Relaxed surfaces of Nb5C4H (I4/m)

Miller indices refer to the conventional cell with roughly a = 7.0 Å, c = 4.4 Å. A slab's termination, or an adsorbate's site, needn't be the most stable one. Unless it was free, the lattice is the bulk crystal's, which may come from another functional.

A (001) slab (20 C, 5 H and 25 Nb atoms), relaxed in r2SCAN:
50
Lattice="7.043 0 0 0 7.043 0 0 0 23.7331" pbc="T T F"
C 4.258 1.389 7.304
C 1.389 2.785 7.304
C 5.654 4.258 7.304
C 2.785 5.654 7.304
H 0 0 7.519
Nb 2.22 0.771 7.513
Nb 6.272 2.22 7.513
Nb 3.521 3.521 7.51
Nb 0.771 4.823 7.513
Nb 4.823 6.272 7.513
Nb 0 0 9.627
C 2.123 0.685 9.616
C 6.358 2.123 9.616
H 3.521 3.521 9.581
C 0.685 4.92 9.616
C 4.92 6.358 9.616
Nb 4.246 1.389 9.656
Nb 1.389 2.797 9.656
Nb 5.654 4.246 9.656
Nb 2.797 5.654 9.656
H 0 0 11.867
Nb 2.165 0.744 11.867
C 4.219 1.39 11.867
Nb 6.299 2.165 11.867
C 1.39 2.824 11.867
Nb 3.521 3.521 11.867
C 5.653 4.219 11.867
Nb 0.744 4.878 11.867
C 2.824 5.653 11.867
Nb 4.878 6.299 11.867
Nb 0 0 14.106
C 2.123 0.685 14.117
Nb 4.246 1.389 14.077
C 6.358 2.123 14.117
Nb 1.389 2.797 14.077
Nb 5.654 4.246 14.077
C 0.685 4.92 14.117
Nb 2.797 5.654 14.077
C 4.92 6.358 14.117
H 3.521 3.521 14.152
H 0 0 16.214
Nb 2.22 0.771 16.22
Nb 6.272 2.22 16.22
Nb 3.521 3.521 16.223
Nb 0.771 4.823 16.22
Nb 4.823 6.272 16.22
C 4.258 1.389 16.429
C 1.389 2.785 16.429
C 5.654 4.258 16.429
C 2.785 5.654 16.429

A (130) slab (20 C, 5 H and 25 Nb atoms), relaxed in r2SCAN:
50
Lattice="4.4766 0 0 2.2383 11.136 0 0 0 23.8404" pbc="T T F"
C 2.238 8.871 7.346
C 2.238 0.002 7.397
C 4.477 2.241 7.444
C 2.238 4.495 7.391
H 4.477 6.68 7.523
Nb 4.477 0.022 7.604
Nb 2.238 2.2 7.611
Nb 4.477 4.34 7.59
Nb 2.238 6.688 7.6
Nb 4.477 9.053 7.589
H 4.477 0.016 9.629
C 2.238 6.712 9.648
Nb 2.238 0.029 9.711
C 2.238 2.233 9.698
C 4.477 4.427 9.676
Nb 2.238 4.462 9.661
Nb 4.477 6.669 9.743
Nb 2.238 8.897 9.679
C 4.477 8.92 9.663
Nb 4.477 2.27 9.786
Nb 4.477 8.948 11.789
C 2.238 0.011 11.935
Nb 2.238 2.161 11.933
H 2.238 4.454 11.92
Nb 4.477 4.454 11.92
Nb 2.238 6.748 11.907
C 4.477 6.683 11.881
C 2.238 8.897 11.905
C 4.477 2.226 11.96
Nb 2.238 11.097 12.052
Nb 4.477 2.239 14.098
Nb 4.477 6.639 14.054
C 2.238 6.676 14.142
Nb 2.238 8.879 14.13
Nb 2.238 0.012 14.161
C 2.238 2.196 14.193
Nb 2.238 4.447 14.18
C 4.477 4.481 14.165
H 4.477 8.893 14.211
C 2.238 11.125 14.177
Nb 2.238 2.221 16.241
Nb 2.238 6.709 16.229
Nb 4.477 8.887 16.237
H 4.477 2.228 16.318
Nb 4.477 4.569 16.25
Nb 2.238 10.992 16.252
C 2.238 4.414 16.449
C 4.477 6.668 16.396
C 2.238 8.907 16.443
C 2.238 0.038 16.494
